Relaxed crystal structures

BaHfS3 (I4/mcm), relaxed in r2SCAN+rVV10:
{"group": "I4/mcm", "cell": {"a": 6.928, "c": 10.128}, "sites": [["Ba", "4b", 0, 0.5, 0.25], ["Hf", "4c", 0, 0, 0], ["S", "4a", 0, 0, 0.25], ["S", "8h", 0.1974, 0.6974, 0]]}

RaHfS3 (I4/mcm), relaxed in r2SCAN+rVV10:
{"group": "I4/mcm", "cell": {"a": 7.034, "c": 10.095}, "sites": [["Ra", "4b", 0, 0.5, 0.25], ["Hf", "4c", 0, 0, 0], ["S", "4a", 0, 0, 0.25], ["S", "8h", 0.2171, 0.7171, 0]]}

RaHfSeS2 (I4/mcm), relaxed in r2SCAN+rVV10:
{"group": "I4/mcm", "cell": {"a": 6.988, "c": 10.63}, "sites": [["Ra", "4b", 0, 0.5, 0.25], ["Hf", "4c", 0, 0, 0], ["Se", "4a", 0, 0, 0.25], ["S", "8h", 0.2035, 0.7035, 0]]}

Hf2TiS6 (P-31m), relaxed in r2SCAN+rVV10:
{"group": "P-31m", "cell": {"a": 6.17, "c": 5.834}, "sites": [["Ti", "1a", 0, 0, 0], ["Hf", "2c", "1/3", "2/3", 0], ["S", "6k", 0.3226, 0, 0.2445]]}

RaPbHf2S6 (R3), relaxed in r2SCAN+rVV10:
{"group": "R3", "cell": {"a": 7.022, "c": 17.127}, "sites": [["Pb", "3a", 0, 0, 0.285], ["Ra", "3a", 0, 0, 0.7515], ["Hf", "3a", 0, 0, -0.0003], ["Hf", "3a", 0, 0, 0.5039], ["S", "9b", 0.1237, 0.3398, 0.0795], ["S", "9b", 0.6657, 0.9118, 0.5819]]}

RaHfSeS2 (Ima2), relaxed in r2SCAN+rVV10:
{"group": "Ima2", "cell": {"a": 10.058, "b": 7.205, "c": 7.214}, "sites": [["Ra", "4a", 0, 0, 0.5], ["Hf", "4b", 0.25, 0.989, 0.0109], ["S", "4a", 0, 0, 0.0128], ["Se", "4b", 0.25, 0.2817, 0.2288], ["S", "4b", 0.25, 0.721, 0.7894]]}

RaHfS3 (I4/mcm), relaxed in r2SCAN:
{"group": "I4/mcm", "cell": {"a": 7.064, "c": 10.129}, "sites": [["Ra", "4b", 0, 0.5, 0.25], ["Hf", "4c", 0, 0, 0], ["S", "4a", 0, 0, 0.25], ["S", "8h", 0.2181, 0.7181, 0]]}

RaHfS3 (Pnma), relaxed in r2SCAN+rVV10:
{"group": "Pnma", "cell": {"a": 8.831, "b": 3.876, "c": 14.669}, "sites": [["Ra", "4c", 0.4322, 0.25, 0.827], ["Hf", "4c", 0.1603, 0.25, 0.0588], ["S", "4c", 0.2799, 0.25, 0.2073], ["S", "4c", 0.1772, 0.25, 0.4977], ["S", "4c", 0.0239, 0.25, 0.8988]]}

RaHfS3 (P63/mmc), relaxed in r2SCAN+rVV10:
{"group": "P6_3/mmc", "cell": {"a": 6.952, "c": 6.166}, "sites": [["Ra", "2d", "1/3", "2/3", 0.75], ["Hf", "2a", 0, 0, 0], ["S", "6h", 0.1672, 0.3344, 0.25]]}
